Relaxed structures from a DFT study of O at the coincidence interface of Ir(111) with TiN(001)

They can include metastable forms and reference structures, such as a clean host or a free molecule. Learned potentials proposed many of the starting structures, and made any amorphous part.

A periodic cell (Ir95N44OTi44), relaxed in r2SCAN with the first 38 atoms held:
184
Lattice="-2.7187 9.4178 0 -10.8748 0 0 0.2571 1.3973 22.3014" pbc="T T T"
N -5.937 3.401 18.472
N -7.629 5.966 18.516
N -6.96 10.257 18.512
N -11.836 6.86 18.606
N -2.69 9.404 18.612
N -8.371 1.734 18.723
N -9.361 8.602 18.7
Ti -6.284 1.342 18.767
Ti -10.405 1.964 18.813
N -1.811 2.458 18.809
Ti -3.92 2.897 18.772
Ti -7.946 3.894 18.773
N -10.057 4.355 18.791
Ti -1.383 4.905 18.84
N -3.48 5.051 18.765
Ti -5.589 5.459 18.767
Ti -9.641 6.406 18.839
Ti -3.129 7.415 18.84
N -5.197 7.61 18.753
Ti -7.311 8.134 18.844
Ti -11.398 8.884 18.81
Ti -4.929 9.83 18.854
Ir -3.888 4.589 20.838
Ir -7.953 2.192 20.867
Ir -2.466 2.212 20.887
Ir -9.377 4.56 20.905
Ir -5.247 6.966 20.889
Ir -9.305 9.245 20.907
Ir -5.199 2.216 21.119
Ir -6.604 4.586 21.119
Ir -7.972 6.931 21.127
Ir -6.56 9.273 21.144
Ir -10.712 6.916 21.18
Ir -2.5 6.92 21.243
Ir -12.048 9.262 21.243
Ir -3.856 9.263 21.194
Ir -10.679 2.202 21.27
Ir -1.155 4.558 21.277
Ir -9.603 9.42 0.947
Ir -8.254 2.36 0.953
Ir -5.497 2.391 0.983
Ir -9.605 4.72 1.043
Ir -6.855 4.733 0.993
Ir -4.167 4.738 1.015
Ir -8.237 7.077 1.02
Ir -6.861 9.469 1.015
Ir -10.928 2.383 1.127
Ir -2.802 2.366 1.05
Ir -1.416 4.716 1.141
Ir -10.942 7.098 1.088
Ir -5.506 7.106 1.05
Ir -2.776 7.066 1.135
Ir -4.149 9.437 1.1
Ir -12.295 9.456 1.106
Ir -6.867 1.596 3.213
Ir -4.17 1.597 3.244
Ir -8.213 3.945 3.227
Ir -5.518 3.944 3.221
Ir -6.869 6.3 3.225
Ir -8.242 8.66 3.222
Ir -9.554 1.601 3.294
Ir -1.429 1.6 3.28
Ir -2.805 3.942 3.265
Ir -10.91 3.956 3.314
Ir -12.275 6.302 3.304
Ir -9.569 6.309 3.269
Ir -4.164 6.291 3.263
Ir -10.926 8.667 3.278
Ir -5.523 8.65 3.262
Ir -2.772 8.655 3.281
Ir -2.796 0.811 5.436
Ir -4.146 7.869 5.441
Ir -10.918 0.815 5.471
Ir -8.202 0.815 5.527
Ir -5.528 0.824 5.478
Ir -9.553 3.175 5.52
Ir -6.872 3.17 5.491
Ir -4.155 3.169 5.462
Ir -1.414 3.172 5.471
Ir -10.915 5.536 5.539
Ir -8.227 5.519 5.507
Ir -5.524 5.524 5.465
Ir -2.765 5.521 5.456
Ir -12.277 7.883 5.507
Ir -9.58 7.877 5.522
Ir -6.896 7.886 5.465
Ir -10.92 2.388 7.644
Ir -2.772 2.403 7.642
Ir -4.109 4.761 7.641
Ir -5.492 7.106 7.63
Ir -4.143 9.445 7.605
Ir -6.874 9.477 7.631
Ir -5.502 2.407 7.694
Ir -6.862 4.73 7.711
Ir -1.404 4.766 7.685
Ir -8.226 7.092 7.725
Ir -2.763 7.085 7.655
Ir -12.284 9.432 7.714
Ir -8.182 2.388 7.811
Ir -9.553 4.773 7.83
Ir -9.579 9.442 7.794
Ir -10.952 7.095 7.852
Ir -4.105 1.594 9.846
Ir -1.399 1.587 9.837
Ir -2.687 3.873 9.844
Ir -4.208 6.41 9.822
Ir -5.541 8.656 9.817
Ir -2.844 8.701 9.826
Ir -9.614 1.567 9.905
Ir -10.929 3.879 9.851
Ir -5.435 3.964 9.867
Ir -6.823 6.322 9.879
Ir -8.217 8.656 9.92
Ir -11.036 8.659 10.146
Ir -6.794 1.569 10.193
Ir -8.196 3.942 10.237
Ir -9.67 6.271 10.222
O -2.481 5.746 10.677
Ti -12.041 6.796 12.05
Ti -5.162 7.583 12.15
Ti -1.735 2.633 12.16
Ti -3.5 5.07 12.174
Ti -6.827 10.097 12.248
N -6.352 1.28 12.316
Ti -8.473 1.734 12.28
Ti -5.884 3.338 12.287
Ti -10.199 4.263 12.269
Ti -7.61 5.967 12.287
N -9.785 6.39 12.333
Ti -9.399 8.503 12.258
N -11.487 8.886 12.283
Ti -2.798 9.529 12.258
N -8.06 3.836 12.366
N -7.249 8.051 12.508
N -4.816 9.817 12.543
N -10.564 2.184 12.564
N -3.827 2.98 12.562
N -1.351 4.675 12.6
N -5.549 5.523 12.563
N -3.107 7.266 12.566
Ti -6.326 1.249 14.429
N -8.418 1.689 14.441
N -5.938 3.391 14.433
N -7.669 5.96 14.44
Ti -9.799 6.411 14.437
N -11.87 6.833 14.434
N -9.402 8.536 14.42
Ti -11.5 8.93 14.444
N -6.92 10.235 14.433
Ti -10.532 2.108 14.532
Ti -3.775 2.924 14.474
Ti -8.072 3.857 14.462
N -10.14 4.277 14.524
Ti -1.354 4.725 14.536
Ti -5.52 5.515 14.489
Ti -3.082 7.305 14.482
N -5.176 7.671 14.541
Ti -7.293 8.098 14.462
N -2.716 9.403 14.463
Ti -4.813 9.816 14.498
N -1.739 2.539 14.582
N -3.46 5.102 14.553
Ti -5.932 3.373 16.535
N -6.314 1.265 16.564
Ti -8.398 1.691 16.569
N -3.823 2.972 16.633
N -8.042 3.831 16.578
N -5.544 5.545 16.629
Ti -7.67 6.021 16.572
N -9.754 6.42 16.594
Ti -11.837 6.869 16.619
N -7.285 8.107 16.627
Ti -9.387 8.577 16.558
N -11.474 8.978 16.598
Ti -2.723 9.396 16.618
Ti -6.922 10.193 16.578
N -10.511 2.142 16.697
Ti -1.724 2.552 16.74
Ti -10.139 4.255 16.678
N -1.351 4.681 16.714
Ti -3.448 5.124 16.683
N -3.092 7.249 16.673
Ti -5.19 7.664 16.655
N -4.824 9.805 16.67

A periodic cell (Ir95N44OTi44), relaxed in r2SCAN with the first 38 atoms held:
184
Lattice="-2.7187 9.4178 0 -10.8748 0 0 0.2571 1.3973 22.3014" pbc="T T T"
N -5.937 3.401 18.472
N -7.629 5.966 18.516
N -6.96 10.257 18.512
N -11.836 6.86 18.606
N -2.69 9.404 18.612
N -8.371 1.734 18.723
N -9.361 8.602 18.7
Ti -6.284 1.342 18.767
Ti -10.405 1.964 18.813
N -1.811 2.458 18.809
Ti -3.92 2.897 18.772
Ti -7.946 3.894 18.773
N -10.057 4.355 18.791
Ti -1.383 4.905 18.84
N -3.48 5.051 18.765
Ti -5.589 5.459 18.767
Ti -9.641 6.406 18.839
Ti -3.129 7.415 18.84
N -5.197 7.61 18.753
Ti -7.311 8.134 18.844
Ti -11.398 8.884 18.81
Ti -4.929 9.83 18.854
Ir -3.888 4.589 20.838
Ir -7.953 2.192 20.867
Ir -2.466 2.212 20.887
Ir -9.377 4.56 20.905
Ir -5.247 6.966 20.889
Ir -9.305 9.245 20.907
Ir -5.199 2.216 21.119
Ir -6.604 4.586 21.119
Ir -7.972 6.931 21.127
Ir -6.56 9.273 21.144
Ir -10.712 6.916 21.18
Ir -2.5 6.92 21.243
Ir -12.048 9.262 21.243
Ir -3.856 9.263 21.194
Ir -10.679 2.202 21.27
Ir -1.155 4.558 21.277
Ir -9.6 9.417 0.939
Ir -8.25 2.358 0.957
Ir -5.491 2.389 0.979
Ir -2.797 2.363 1.046
Ir -9.601 4.715 1.04
Ir -6.85 4.731 0.996
Ir -4.16 4.735 1.022
Ir -8.23 7.072 1.022
Ir -6.854 9.469 1.007
Ir -10.922 2.38 1.124
Ir -1.411 4.712 1.141
Ir -10.937 7.096 1.087
Ir -5.503 7.099 1.054
Ir -2.773 7.066 1.139
Ir -4.144 9.429 1.099
Ir -12.29 9.453 1.106
Ir -6.859 1.588 3.214
Ir -4.161 1.589 3.242
Ir -8.205 3.939 3.223
Ir -5.509 3.936 3.223
Ir -6.877 6.295 3.234
Ir -8.224 8.661 3.21
Ir -9.546 1.601 3.296
Ir -1.42 1.587 3.268
Ir -10.901 3.949 3.317
Ir -2.794 3.931 3.263
Ir -12.271 6.295 3.297
Ir -9.564 6.305 3.27
Ir -4.156 6.28 3.266
Ir -10.915 8.66 3.275
Ir -5.521 8.654 3.259
Ir -2.764 8.661 3.291
Ir -2.776 0.806 5.445
Ir -2.769 5.508 5.45
Ir -4.137 7.858 5.43
Ir -10.911 0.812 5.477
Ir -8.192 0.81 5.524
Ir -5.518 0.819 5.477
Ir -9.546 3.171 5.532
Ir -6.866 3.161 5.492
Ir -4.147 3.162 5.462
Ir -1.395 3.169 5.468
Ir -10.903 5.524 5.535
Ir -8.219 5.507 5.515
Ir -5.522 5.514 5.462
Ir -12.266 7.874 5.494
Ir -9.565 7.871 5.514
Ir -6.88 7.876 5.469
Ir -2.738 2.389 7.641
Ir -4.106 4.731 7.633
Ir -5.502 7.101 7.619
Ir -2.773 7.084 7.616
Ir -4.127 9.443 7.63
Ir -6.852 9.476 7.634
Ir -10.91 2.404 7.681
Ir -5.494 2.388 7.7
Ir -6.859 4.724 7.716
Ir -1.385 4.728 7.674
Ir -8.218 7.076 7.734
Ir -12.269 9.441 7.689
Ir -8.183 2.396 7.82
Ir -10.904 7.083 7.8
Ir -9.559 9.437 7.782
Ir -9.568 4.723 7.88
Ir -1.31 1.5 9.822
Ir -4.077 1.574 9.85
Ir -2.778 4.024 9.84
Ir -12.365 6.333 9.838
Ir -4.148 6.29 9.824
Ir -5.509 8.645 9.826
Ir -2.812 8.629 9.837
Ir -9.552 1.532 9.879
Ir -5.421 3.96 9.876
Ir -6.827 6.305 9.874
Ir -8.176 8.656 9.93
Ir -6.773 1.568 10.203
Ir -8.22 3.9 10.174
Ir -9.625 6.283 10.194
Ir -10.996 8.641 10.19
O -0.997 3.328 10.643
Ti -10.326 4.196 12.04
Ti -3.47 5.147 12.139
Ti -5.17 7.56 12.135
Ti -1.824 2.6 12.216
Ti -2.805 9.527 12.247
Ti -6.846 10.092 12.248
N -6.342 1.284 12.32
Ti -8.472 1.744 12.268
Ti -5.838 3.341 12.296
N -8.126 3.852 12.319
Ti -7.672 5.952 12.264
N -9.776 6.351 12.325
Ti -11.91 6.863 12.284
Ti -9.368 8.556 12.28
N -11.479 8.947 12.324
N -10.567 2.183 12.543
N -7.257 8.045 12.516
N -4.828 9.812 12.54
N -3.852 2.996 12.567
N -1.397 4.734 12.602
N -5.535 5.523 12.557
N -3.108 7.227 12.567
Ti -6.326 1.27 14.441
N -8.424 1.702 14.439
N -5.949 3.4 14.428
Ti -8.106 3.859 14.435
N -7.675 5.952 14.434
Ti -9.776 6.375 14.447
N -9.399 8.538 14.427
N -6.925 10.239 14.438
Ti -10.529 2.123 14.521
Ti -3.783 2.946 14.497
N -10.151 4.28 14.501
Ti -1.367 4.747 14.531
Ti -5.547 5.504 14.476
N -11.871 6.841 14.469
Ti -3.099 7.297 14.49
N -5.186 7.671 14.542
Ti -7.29 8.091 14.463
Ti -11.503 8.964 14.464
N -2.722 9.408 14.46
Ti -4.817 9.816 14.497
N -1.752 2.543 14.558
N -3.461 5.111 14.583
Ti -5.94 3.375 16.534
N -6.317 1.269 16.569
Ti -8.402 1.696 16.569
N -3.827 2.974 16.632
N -8.05 3.835 16.571
N -5.547 5.547 16.63
Ti -7.679 6.018 16.574
N -9.752 6.416 16.599
Ti -11.829 6.873 16.608
N -7.288 8.107 16.628
Ti -9.382 8.584 16.555
N -11.476 8.985 16.604
Ti -2.729 9.4 16.618
Ti -6.924 10.193 16.576
N -10.516 2.146 16.691
Ti -1.728 2.554 16.736
Ti -10.144 4.25 16.691
N -1.35 4.678 16.716
Ti -3.454 5.135 16.686
N -3.099 7.255 16.679
Ti -5.194 7.664 16.656
N -4.827 9.807 16.667

A periodic cell (Ir95N44OTi44), relaxed in r2SCAN with the first 38 atoms held:
184
Lattice="-2.7187 9.4178 0 -10.8748 0 0 0.2571 1.3973 22.3014" pbc="T T T"
N -5.937 3.401 18.472
N -7.629 5.966 18.516
N -6.96 10.257 18.512
N -11.836 6.86 18.606
N -2.69 9.404 18.612
N -8.371 1.734 18.723
N -9.361 8.602 18.7
Ti -6.284 1.342 18.767
Ti -10.405 1.964 18.813
N -1.811 2.458 18.809
Ti -3.92 2.897 18.772
Ti -7.946 3.894 18.773
N -10.057 4.355 18.791
Ti -1.383 4.905 18.84
N -3.48 5.051 18.765
Ti -5.589 5.459 18.767
Ti -9.641 6.406 18.839
Ti -3.129 7.415 18.84
N -5.197 7.61 18.753
Ti -7.311 8.134 18.844
Ti -11.398 8.884 18.81
Ti -4.929 9.83 18.854
Ir -3.888 4.589 20.838
Ir -7.953 2.192 20.867
Ir -2.466 2.212 20.887
Ir -9.377 4.56 20.905
Ir -5.247 6.966 20.889
Ir -9.305 9.245 20.907
Ir -5.199 2.216 21.119
Ir -6.604 4.586 21.119
Ir -7.972 6.931 21.127
Ir -6.56 9.273 21.144
Ir -10.712 6.916 21.18
Ir -2.5 6.92 21.243
Ir -12.048 9.262 21.243
Ir -3.856 9.263 21.194
Ir -10.679 2.202 21.27
Ir -1.155 4.558 21.277
Ir -8.273 2.344 0.948
Ir -9.624 9.404 0.94
Ir -5.517 2.375 0.984
Ir -2.819 2.353 1.041
Ir -9.622 4.703 1.042
Ir -6.875 4.717 0.997
Ir -4.183 4.722 1.011
Ir -8.257 7.066 1.02
Ir -5.522 7.086 1.042
Ir -6.878 9.455 1.009
Ir -10.945 2.366 1.13
Ir -1.433 4.702 1.147
Ir -10.96 7.081 1.1
Ir -2.792 7.051 1.139
Ir -12.314 9.438 1.113
Ir -4.164 9.421 1.094
Ir -6.894 1.571 3.206
Ir -4.194 1.574 3.236
Ir -8.239 3.92 3.221
Ir -5.546 3.92 3.224
Ir -6.896 6.279 3.216
Ir -8.259 8.648 3.221
Ir -9.58 1.579 3.303
Ir -1.454 1.565 3.269
Ir -10.934 3.93 3.317
Ir -2.829 3.916 3.263
Ir -12.308 6.275 3.313
Ir -9.587 6.282 3.282
Ir -4.193 6.268 3.26
Ir -10.95 8.643 3.282
Ir -5.553 8.631 3.252
Ir -2.798 8.634 3.287
Ir -2.822 0.781 5.435
Ir -4.176 7.837 5.439
Ir -8.237 0.786 5.537
Ir -5.564 0.793 5.468
Ir -0.079 0.79 5.48
Ir -9.584 3.143 5.533
Ir -6.904 3.135 5.494
Ir -4.197 3.135 5.457
Ir -1.448 3.141 5.465
Ir -10.947 5.499 5.541
Ir -8.259 5.479 5.51
Ir -5.561 5.482 5.455
Ir -2.806 5.485 5.459
Ir -6.922 7.843 5.457
Ir -12.314 7.853 5.515
Ir -9.615 7.851 5.515
Ir -2.834 2.344 7.621
Ir -4.193 4.7 7.62
Ir -5.56 7.046 7.615
Ir -6.913 9.433 7.61
Ir -4.181 9.399 7.618
Ir -10.961 2.355 7.665
Ir -5.545 2.384 7.727
Ir -6.883 4.681 7.75
Ir -1.463 4.696 7.669
Ir -8.272 7.057 7.693
Ir -2.843 7.051 7.654
Ir -12.329 9.416 7.716
Ir -8.2 2.364 7.839
Ir -9.576 4.712 7.831
Ir -10.964 7.068 7.8
Ir -9.615 9.418 7.787
Ir -4.132 1.497 9.802
Ir -1.445 1.559 9.846
Ir -2.788 3.856 9.82
Ir -6.923 6.315 9.842
Ir -4.247 6.273 9.825
Ir -5.577 8.598 9.822
Ir -9.66 1.52 9.915
Ir -11.04 3.877 9.883
Ir -1.548 6.252 9.871
Ir -8.239 8.612 9.91
Ir -2.901 8.606 9.862
Ir -6.816 1.524 10.157
Ir -8.23 3.882 10.235
Ir -11.066 8.618 10.19
Ir -9.672 6.238 10.251
O -4.507 4.434 10.747
Ti -5.773 3.429 12.145
Ti -5.133 7.608 12.144
Ti -1.718 2.664 12.15
Ti -3.399 5.159 12.196
Ti -6.79 10.119 12.241
N -6.332 1.344 12.277
Ti -8.45 1.759 12.261
N -8.019 3.862 12.334
Ti -10.199 4.271 12.292
Ti -7.625 5.991 12.268
Ti -11.902 6.878 12.296
Ti -9.367 8.552 12.269
N -11.461 8.964 12.329
Ti -2.774 9.554 12.262
N -9.742 6.42 12.376
N -7.226 8.079 12.522
N -4.792 9.821 12.547
N -10.545 2.206 12.564
N -3.776 2.928 12.564
N -1.362 4.714 12.599
N -5.581 5.591 12.578
N -3.077 7.239 12.578
Ti -6.298 1.303 14.396
N -8.396 1.717 14.437
N -5.914 3.405 14.371
Ti -8.032 3.857 14.425
N -9.379 8.566 14.428
N -6.905 10.253 14.436
Ti -10.513 2.132 14.537
Ti -3.77 2.933 14.464
N -10.123 4.293 14.516
Ti -5.517 5.543 14.481
N -7.657 5.981 14.452
Ti -9.757 6.412 14.469
N -11.85 6.851 14.474
Ti -3.079 7.318 14.503
Ti -7.272 8.121 14.464
Ti -11.481 8.981 14.472
N -2.701 9.423 14.468
Ti -4.792 9.839 14.504
N -1.724 2.555 14.589
Ti -1.353 4.737 14.553
N -3.444 5.123 14.551
N -5.164 7.689 14.55
Ti -5.925 3.392 16.538
N -6.305 1.281 16.554
Ti -8.38 1.703 16.572
N -3.818 2.982 16.631
N -8.026 3.84 16.566
N -5.539 5.548 16.625
Ti -7.66 6.025 16.577
N -9.741 6.431 16.606
Ti -11.825 6.881 16.61
N -7.277 8.117 16.631
Ti -9.371 8.591 16.561
N -11.463 8.995 16.608
Ti -2.716 9.411 16.622
Ti -6.917 10.213 16.578
N -10.501 2.15 16.698
Ti -1.72 2.559 16.742
Ti -10.129 4.261 16.675
N -1.343 4.685 16.719
Ti -3.438 5.13 16.684
N -3.089 7.259 16.68
Ti -5.184 7.677 16.66
N -4.818 9.814 16.672

A periodic cell (Ir95N44OTi44), relaxed in r2SCAN with the first 38 atoms held:
184
Lattice="-2.7187 9.4178 0 -10.8748 0 0 0.2571 1.3973 22.3014" pbc="T T T"
N -5.937 3.401 18.472
N -7.629 5.966 18.516
N -6.96 10.257 18.512
N -11.836 6.86 18.606
N -2.69 9.404 18.612
N -8.371 1.734 18.723
N -9.361 8.602 18.7
Ti -6.284 1.342 18.767
Ti -10.405 1.964 18.813
N -1.811 2.458 18.809
Ti -3.92 2.897 18.772
Ti -7.946 3.894 18.773
N -10.057 4.355 18.791
Ti -1.383 4.905 18.84
N -3.48 5.051 18.765
Ti -5.589 5.459 18.767
Ti -9.641 6.406 18.839
Ti -3.129 7.415 18.84
N -5.197 7.61 18.753
Ti -7.311 8.134 18.844
Ti -11.398 8.884 18.81
Ti -4.929 9.83 18.854
Ir -3.888 4.589 20.838
Ir -7.953 2.192 20.867
Ir -2.466 2.212 20.887
Ir -9.377 4.56 20.905
Ir -5.247 6.966 20.889
Ir -9.305 9.245 20.907
Ir -5.199 2.216 21.119
Ir -6.604 4.586 21.119
Ir -7.972 6.931 21.127
Ir -6.56 9.273 21.144
Ir -10.712 6.916 21.18
Ir -2.5 6.92 21.243
Ir -12.048 9.262 21.243
Ir -3.856 9.263 21.194
Ir -10.679 2.202 21.27
Ir -1.155 4.558 21.277
Ir -8.28 2.353 0.947
Ir -9.63 9.412 0.932
Ir -5.524 2.382 0.988
Ir -2.826 2.361 1.039
Ir -9.626 4.707 1.045
Ir -6.883 4.722 1.004
Ir -4.191 4.73 1.007
Ir -8.261 7.069 1.014
Ir -5.527 7.094 1.043
Ir -6.881 9.462 1.007
Ir -10.952 2.373 1.133
Ir -1.439 4.708 1.146
Ir -10.966 7.089 1.093
Ir -2.798 7.061 1.134
Ir -12.319 9.445 1.11
Ir -4.171 9.43 1.091
Ir -6.9 1.578 3.203
Ir -4.203 1.584 3.241
Ir -8.239 3.927 3.233
Ir -5.548 3.93 3.215
Ir -6.905 6.301 3.225
Ir -8.265 8.651 3.2
Ir -9.592 1.589 3.299
Ir -1.464 1.578 3.268
Ir -10.95 3.938 3.326
Ir -2.839 3.927 3.263
Ir -12.31 6.293 3.3
Ir -9.602 6.294 3.265
Ir -4.198 6.283 3.261
Ir -5.558 8.649 3.252
Ir -2.807 8.646 3.285
Ir -10.956 8.654 3.28
Ir -2.838 0.801 5.443
Ir -5.563 5.49 5.444
Ir -2.817 5.503 5.447
Ir -6.929 7.859 5.447
Ir -4.186 7.858 5.441
Ir -8.246 0.801 5.523
Ir -5.571 0.81 5.473
Ir -0.094 0.81 5.487
Ir -6.908 3.14 5.494
Ir -4.198 3.147 5.462
Ir -9.588 3.16 5.522
Ir -1.457 3.156 5.469
Ir -10.955 5.52 5.531
Ir -8.265 5.494 5.488
Ir -12.321 7.875 5.507
Ir -9.62 7.865 5.506
Ir -2.841 2.367 7.65
Ir -4.191 4.711 7.631
Ir -1.47 4.737 7.645
Ir -5.561 7.101 7.605
Ir -2.837 7.083 7.635
Ir -4.222 9.442 7.637
Ir -6.935 9.461 7.631
Ir -10.98 2.38 7.665
Ir -5.529 2.364 7.738
Ir -6.917 4.715 7.678
Ir -8.272 7.066 7.682
Ir -12.345 9.44 7.716
Ir -8.23 2.37 7.822
Ir -9.593 4.735 7.818
Ir -10.971 7.1 7.803
Ir -9.612 9.442 7.778
Ir -5.514 3.961 9.841
Ir -2.818 3.998 9.821
Ir -4.229 6.313 9.826
Ir -5.672 8.561 9.808
Ir -9.688 1.544 9.908
Ir -1.438 1.662 9.858
Ir -11.049 3.917 9.87
Ir -6.889 6.274 9.855
Ir -1.568 6.272 9.875
Ir -8.323 8.569 9.866
Ir -2.916 8.646 9.864
Ir -6.77 1.526 10.157
Ir -8.265 3.88 10.238
Ir -11.081 8.637 10.206
Ir -9.687 6.253 10.252
O -3.241 1.025 10.509
Ti -3.433 5.15 12.097
Ti -6.81 10.116 12.129
Ti -1.709 2.709 12.219
Ti -5.111 7.584 12.173
Ti -2.777 9.539 12.227
N -6.273 1.283 12.271
Ti -8.45 1.733 12.255
Ti -5.849 3.344 12.27
Ti -10.168 4.265 12.277
Ti -7.619 5.985 12.278
Ti -11.906 6.858 12.312
Ti -9.352 8.56 12.273
N -11.465 8.959 12.339
N -8.035 3.849 12.36
N -9.731 6.408 12.38
N -3.806 2.953 12.496
N -7.227 8.064 12.528
N -10.535 2.2 12.557
N -1.365 4.715 12.597
N -5.505 5.545 12.554
N -3.068 7.221 12.58
N -4.762 9.748 12.591
Ti -6.287 1.264 14.431
N -8.392 1.703 14.436
N -5.908 3.405 14.42
N -7.641 5.965 14.447
N -9.371 8.552 14.434
N -6.897 10.242 14.421
Ti -10.507 2.113 14.534
Ti -3.767 2.975 14.451
Ti -8.05 3.852 14.451
N -10.12 4.288 14.521
Ti -5.512 5.502 14.472
Ti -9.75 6.417 14.47
N -11.846 6.844 14.477
Ti -3.074 7.305 14.509
Ti -7.254 8.116 14.459
Ti -11.478 8.974 14.47
N -2.695 9.41 14.48
Ti -4.798 9.834 14.482
N -1.724 2.556 14.559
Ti -1.346 4.729 14.552
N -3.44 5.102 14.579
N -5.159 7.674 14.555
Ti -5.921 3.367 16.532
N -6.297 1.272 16.565
Ti -8.383 1.699 16.573
N -3.814 2.968 16.62
N -8.03 3.835 16.575
N -5.534 5.552 16.631
Ti -7.655 6.023 16.577
N -9.737 6.424 16.607
Ti -11.82 6.87 16.611
N -7.275 8.114 16.631
Ti -9.362 8.592 16.562
N -11.463 8.99 16.607
Ti -2.715 9.405 16.63
Ti -6.912 10.217 16.582
N -10.501 2.146 16.696
Ti -1.719 2.557 16.735
Ti -10.126 4.253 16.681
N -1.341 4.682 16.72
Ti -3.445 5.133 16.688
N -3.087 7.255 16.682
Ti -5.182 7.672 16.658
N -4.815 9.812 16.671

A periodic cell (Ir95N44OTi44), relaxed in r2SCAN with the first 38 atoms held:
184
Lattice="-2.7187 9.4178 0 -10.8748 0 0 0.2571 1.3973 22.3014" pbc="T T T"
N -5.937 3.401 18.472
N -7.629 5.966 18.516
N -6.96 10.257 18.512
N -11.836 6.86 18.606
N -2.69 9.404 18.612
N -8.371 1.734 18.723
N -9.361 8.602 18.7
Ti -6.284 1.342 18.767
Ti -10.405 1.964 18.813
N -1.811 2.458 18.809
Ti -3.92 2.897 18.772
Ti -7.946 3.894 18.773
N -10.057 4.355 18.791
Ti -1.383 4.905 18.84
N -3.48 5.051 18.765
Ti -5.589 5.459 18.767
Ti -9.641 6.406 18.839
Ti -3.129 7.415 18.84
N -5.197 7.61 18.753
Ti -7.311 8.134 18.844
Ti -11.398 8.884 18.81
Ti -4.929 9.83 18.854
Ir -3.888 4.589 20.838
Ir -7.953 2.192 20.867
Ir -2.466 2.212 20.887
Ir -9.377 4.56 20.905
Ir -5.247 6.966 20.889
Ir -9.305 9.245 20.907
Ir -5.199 2.216 21.119
Ir -6.604 4.586 21.119
Ir -7.972 6.931 21.127
Ir -6.56 9.273 21.144
Ir -10.712 6.916 21.18
Ir -2.5 6.92 21.243
Ir -12.048 9.262 21.243
Ir -3.856 9.263 21.194
Ir -10.679 2.202 21.27
Ir -1.155 4.558 21.277
Ir -8.263 2.354 0.947
Ir -9.613 9.416 0.939
Ir -5.508 2.383 0.983
Ir -2.81 2.366 1.042
Ir -9.614 4.714 1.037
Ir -6.864 4.725 0.994
Ir -4.174 4.733 1.011
Ir -8.247 7.071 1.011
Ir -5.512 7.098 1.042
Ir -6.866 9.465 1.006
Ir -10.935 2.378 1.124
Ir -1.424 4.712 1.141
Ir -10.95 7.093 1.086
Ir -2.783 7.064 1.133
Ir -12.304 9.449 1.105
Ir -4.156 9.429 1.091
Ir -6.882 1.584 3.219
Ir -4.171 1.588 3.239
Ir -8.227 3.94 3.217
Ir -5.528 3.94 3.202
Ir -6.884 6.296 3.212
Ir -8.242 8.653 3.203
Ir -5.536 8.651 3.249
Ir -9.569 1.595 3.291
Ir -1.437 1.583 3.263
Ir -10.922 3.944 3.309
Ir -2.812 3.942 3.272
Ir -12.287 6.296 3.298
Ir -9.582 6.303 3.266
Ir -4.179 6.289 3.256
Ir -2.783 8.646 3.283
Ir -10.934 8.657 3.27
Ir -2.807 0.806 5.429
Ir -4.184 3.167 5.439
Ir -4.151 7.861 5.441
Ir -10.936 0.804 5.474
Ir -8.211 0.813 5.509
Ir -5.546 0.814 5.46
Ir -9.568 3.161 5.521
Ir -6.881 3.165 5.456
Ir -1.431 3.159 5.458
Ir -10.93 5.521 5.526
Ir -8.241 5.508 5.493
Ir -5.539 5.513 5.45
Ir -2.786 5.524 5.456
Ir -12.296 7.874 5.504
Ir -9.593 7.87 5.508
Ir -6.9 7.87 5.456
Ir -2.793 2.371 7.609
Ir -4.151 4.738 7.611
Ir -1.434 4.724 7.643
Ir -5.508 7.102 7.623
Ir -4.156 9.414 7.631
Ir -6.893 9.464 7.599
Ir -10.95 2.352 7.662
Ir -5.528 2.385 7.675
Ir -6.88 4.719 7.68
Ir -8.238 7.065 7.707
Ir -2.795 7.115 7.696
Ir -12.311 9.44 7.691
Ir -8.202 2.381 7.794
Ir -9.566 4.736 7.811
Ir -10.955 7.1 7.802
Ir -9.593 9.431 7.771
Ir -4.143 1.552 9.815
Ir -1.547 1.591 9.801
Ir -2.781 3.93 9.827
Ir -4.18 6.284 9.824
Ir -5.581 8.614 9.803
Ir -9.513 1.551 9.859
Ir -11.019 3.908 9.879
Ir -5.469 3.97 9.852
Ir -12.379 6.252 9.865
Ir -6.843 6.286 9.869
Ir -8.213 8.64 9.912
Ir -10.968 8.621 10.082
Ir -6.813 1.57 10.196
Ir -8.244 3.884 10.215
Ir -9.625 6.26 10.236
O -2.853 9.831 10.608
Ti -3.435 5.126 12.101
Ti -5.169 7.568 12.107
Ti -1.715 2.685 12.185
Ti -6.796 10.08 12.246
N -6.342 1.284 12.319
Ti -8.483 1.723 12.304
Ti -5.853 3.347 12.271
Ti -10.185 4.26 12.273
Ti -7.633 5.97 12.284
Ti -11.898 6.869 12.271
Ti -9.383 8.542 12.261
N -11.496 8.937 12.291
N -8.049 3.842 12.363
N -9.751 6.397 12.368
Ti -2.783 9.381 12.418
N -3.803 3.004 12.544
N -3.09 7.311 12.522
N -7.24 8.055 12.516
N -4.814 9.749 12.543
N -10.56 2.194 12.59
N -1.375 4.699 12.595
N -5.521 5.517 12.555
Ti -6.304 1.262 14.426
N -5.925 3.396 14.429
N -7.655 5.96 14.444
N -9.391 8.545 14.43
N -6.911 10.246 14.429
N -8.412 1.697 14.456
Ti -10.532 2.156 14.539
Ti -3.771 2.951 14.462
Ti -8.056 3.843 14.464
N -10.135 4.283 14.526
Ti -1.357 4.739 14.54
Ti -5.524 5.525 14.47
Ti -9.765 6.402 14.473
N -11.862 6.838 14.47
Ti -3.096 7.24 14.521
Ti -7.284 8.097 14.468
Ti -11.482 8.958 14.497
N -2.715 9.407 14.509
Ti -4.821 9.82 14.506
N -1.737 2.545 14.575
N -3.447 5.12 14.57
N -5.176 7.659 14.56
Ti -5.923 3.382 16.539
N -6.308 1.27 16.563
Ti -8.391 1.694 16.576
N -3.819 2.975 16.632
N -8.036 3.836 16.583
N -5.54 5.542 16.632
Ti -7.662 6.014 16.576
N -9.744 6.421 16.61
Ti -11.826 6.874 16.61
N -7.281 8.11 16.632
Ti -9.376 8.578 16.564
N -11.468 8.985 16.621
Ti -2.725 9.39 16.609
Ti -6.917 10.203 16.577
N -10.509 2.146 16.701
Ti -1.727 2.554 16.744
Ti -10.134 4.264 16.691
N -1.348 4.68 16.722
Ti -3.448 5.123 16.692
N -3.092 7.255 16.674
Ti -5.191 7.67 16.658
N -4.825 9.806 16.672
